Crystal record: ZrMnPd6 (P4/mmm)

This crystal was built from TaMnNi6 (P4/mmm; itself a constructed crystal) by replacing Ni by Pd, then replacing Ta by Zr.

The geometry is from PBEsol (our DFT code, 420 eV cutoff) under symmetry constraints. Values from the hybrid HSE06 (our DFT code), the machine-learned potential MACE-MPA-0 and r2SCAN (our DFT code) follow a separate relaxation.

Computing times, on virtual CPUs of a shared AMD EPYC server
Method | k-points | One run
PBEsol (our DFT code) | 7×7×10 | 55 s on 1 CPU
r2SCAN (our DFT code) | 7×7×10 | 56 s on 1 CPU
OFR2 (VASP) | 7×7×10 | not given
HSE06 (our DFT code) | 6×6×8 | 62 s on 12 CPUs
MACE-MPA-0 | n/a | under 1 s on 1 CPU
PBEsol+DMFT (w2dynamics) | 10×8×8 | not given
One run is the wall time to compute the 8-atom cell from scratch, at fixed geometry with those k-points, plus any analysis of its bands, orbitals and charges, which differs between methods. DMFT's k-points and times are for primitive cells, which can have fewer atoms, and one run covers its bands and all the iterations of its loop.

The formation energy's elemental references include antiferromagnetic fcc Mn. HSE06 tends to make a metal's bands too wide and its moments too large, so a GGA is often nearer to measurement. The density of states is a broadened average over interpolated bands, and can be 20% or more from the value at the Fermi level itself. Bulk ZrMnPd6 was computed with parallel spins. At its relaxed geometry under PBEsol, the lower of two antiparallel starts ends about 25 meV per magnetic atom higher, and no other order was tried.

The crystal is tetragonal, P4/mmm (No. 123), with a = 5.534 Å, c = 3.921 Å. Its sites are Mn 1c (1/2, 1/2, 0); Pd 2f (0, 1/2, 0), 4k (0.253, 0.253, 1/2); Zr 1a (0, 0, 0).

Property | Method and value
Formation energy (eV/atom) | PBEsol gives −0.534, HSE06 gives −0.800, MACE-MPA-0 gives −0.556, r2SCAN gives −0.636
Spin moment per atom (μB) | PBEsol gives 0.52, HSE06 gives 0.58, r2SCAN gives 0.56
Volume per atom (Å³) | PBEsol gives 15.01, HSE06 gives 15.57, MACE-MPA-0 gives 16.02, r2SCAN gives 15.46
Bulk modulus (GPa) | PBEsol gives 186, MACE-MPA-0 gives 155, r2SCAN gives 172
Density of states at E_F (states/eV per atom) | PBEsol gives 0.58, HSE06 gives 0.29, r2SCAN gives 0.53
Shear modulus (GPa) | PBEsol gives 73, MACE-MPA-0 gives 71, r2SCAN gives 66

It has no band gap in PBEsol, and the states at the Fermi level are mainly Pd d. It has none in HSE06 either. Dynamical mean-field theory (PBEsol+DMFT in w2dynamics; U = 6 eV and J = 0.76 eV on Mn d; U = 5.1 eV and J = 0.7 eV on Pd d) describes the paramagnet at 600 K. Such results depend on U and J. The paramagnet is a bad metal, in which d electrons of Mn scatter too strongly to form quasiparticles, so it has no mass enhancement. It has unscreened d moments of up to 4.1 μB.

At 0 K, PBEsol finds no imaginary vibration at the zone centre.